Relaxed crystal structures

Cs5GdS4 (R3), relaxed in PBE:
{"group": "R3", "cell": {"a": 9.482, "c": 20.392}, "sites": [["Gd", "3a", 0, 0, 0], ["S", "3a", 0, 0, 0.13], ["S", "9b", 0.2828, 0.0242, 0.968], ["Cs", "3a", 0, 0, 0.2964], ["Cs", "3a", 0, 0, 0.604], ["Cs", "9b", 0.3757, 0.0943, 0.136]]}
